Relaxed structures: P-3m1 TiTe2(0001) on Fm-3m CsH(100)

5 cells of TiTe2(0001) on 3 of CsH(100), with [1-100] along [001]; the film is strained by +0.2% and −3.6% in the plane and +2.2% along its normal. The learned potential PET-MAD placed the film on the substrate, for up to three pairs of terminations. DFT then relaxed up to 6 Å on each side of the interface, with the rest of the substrate held and the rest of the film rigid, and the same atoms of each slab alone.

The interface (18 Cs, 18 H, 20 Te and 10 Ti atoms), relaxed in r2SCAN+rVV10:
66
Lattice="4.4652 4.4652 0 -8.9303 4.4652 0 0 0 43.2" pbc="T T F"
Cs -2.233 2.231 6.746
Cs -6.698 6.696 6.746
Cs -2.233 6.696 6.746
H -4.47 4.459 6.811
H -0.005 4.459 6.811
H 4.46 4.459 6.811
H -2.241 2.231 9.887
H 2.224 2.231 9.887
Cs -8.919 4.474 9.901
Cs -4.454 4.474 9.901
Cs 0.012 4.474 9.901
H -2.241 6.696 9.887
H 0 0 13.066
Cs -2.233 2.233 13.066
Cs 2.233 2.233 13.066
H -4.465 4.465 13.066
H 0 4.465 13.066
Cs -2.233 6.698 13.066
Cs 0 0 16.224
H -2.233 2.233 16.224
H 2.233 2.233 16.224
Cs -4.465 4.465 16.224
Cs 0 4.465 16.224
H -2.233 6.698 16.224
Cs -2.23 2.226 19.427
H -8.908 4.48 19.409
H -4.44 4.481 19.41
H 0.003 4.46 19.406
Cs -6.675 6.709 19.418
Cs -2.208 6.71 19.417
H -2.176 6.761 22.449
H -2.225 2.249 22.467
H 2.282 2.295 22.451
Cs -8.867 4.526 22.726
Cs -4.406 4.546 22.731
Cs -0.012 4.464 22.722
Te 0.301 2.023 26.243
Te -2.379 4.699 26.243
Te 1.204 5.603 26.25
Te -5.975 3.792 26.253
Te -5.07 7.354 26.252
Ti -3.892 3.196 27.988
Ti -0.313 4.091 27.988
Ti 3.258 4.977 27.987
Ti -6.577 5.866 27.997
Ti -3.004 6.757 27.999
Te -1.824 2.581 29.704
Te 1.746 3.474 29.71
Te -8.082 4.362 29.716
Te -4.509 5.253 29.716
Te -0.931 6.151 29.71
Te 0.212 1.93 33.017
Te -6.039 3.716 33.017
Te -2.467 4.609 33.017
Te 1.105 5.502 33.017
Te -5.146 7.288 33.017
Ti -3.97 3.1 34.749
Ti -0.398 3.993 34.749
Ti 3.174 4.886 34.749
Ti -6.649 5.779 34.749
Ti -3.077 6.672 34.749
Te -1.902 2.497 36.49
Te 1.67 3.39 36.49
Te -8.153 4.283 36.49
Te -4.581 5.176 36.49
Te -1.009 6.069 36.49

The slab of Fm-3m CsH(100) alone (18 Cs and 18 H atoms), relaxed in r2SCAN+rVV10:
36
Lattice="4.4652 4.4652 0 -8.9303 4.4652 0 0 0 30.24" pbc="T T F"
Cs -2.233 2.231 7.202
Cs -6.698 6.696 7.202
Cs -2.233 6.696 7.202
H -4.47 4.459 7.267
H -0.005 4.459 7.267
H 4.46 4.459 7.267
H -2.241 2.231 10.342
H 2.224 2.231 10.342
H -2.241 6.696 10.342
Cs -8.919 4.474 10.356
Cs -4.454 4.474 10.356
Cs 0.012 4.474 10.356
H 0 0 13.522
Cs -2.233 2.233 13.522
Cs 2.233 2.233 13.522
H -4.465 4.465 13.522
H 0 4.465 13.522
Cs -2.233 6.698 13.522
Cs 0 0 16.679
H -2.233 2.233 16.679
H 2.233 2.233 16.679
Cs -4.465 4.465 16.679
Cs 0 4.465 16.679
H -2.233 6.698 16.679
Cs -2.232 2.22 19.847
Cs -6.684 6.697 19.843
Cs -2.221 6.7 19.846
H -0.012 4.45 19.878
H -4.463 4.463 19.878
H -4.465 8.926 19.889
H -2.224 2.233 22.929
H -6.674 6.712 22.93
H -2.206 6.713 22.934
Cs -8.897 4.483 23.038
Cs -4.429 4.482 23.034
Cs 0.018 4.467 23.028

The strained slab of P-3m1 TiTe2(0001) alone (20 Te and 10 Ti atoms), relaxed in r2SCAN+rVV10:
30
Lattice="4.4652 4.4652 0 -8.9303 4.4652 0 0 0 24" pbc="T T F"
Te 0.308 2.026 6.893
Te -5.944 3.812 6.893
Te -2.372 4.705 6.893
Te 1.2 5.598 6.893
Te -5.051 7.384 6.893
Ti -3.882 3.203 8.635
Ti -0.309 4.096 8.635
Ti 3.263 4.988 8.634
Ti -6.562 5.881 8.635
Ti -2.988 6.774 8.634
Te -1.813 2.59 10.356
Te 1.759 3.483 10.356
Te -8.065 4.376 10.356
Te -4.493 5.269 10.356
Te -0.92 6.162 10.356
Te 0.24 1.963 13.61
Te -6.011 3.749 13.61
Te -2.439 4.642 13.61
Te 1.133 5.535 13.61
Te -5.118 7.322 13.61
Ti -3.942 3.133 15.342
Ti -0.37 4.026 15.342
Ti 3.202 4.919 15.342
Ti -6.621 5.812 15.342
Ti -3.049 6.705 15.342
Te -1.874 2.53 17.083
Te 1.698 3.423 17.083
Te -8.125 4.316 17.083
Te -4.553 5.209 17.083
Te -0.981 6.102 17.083
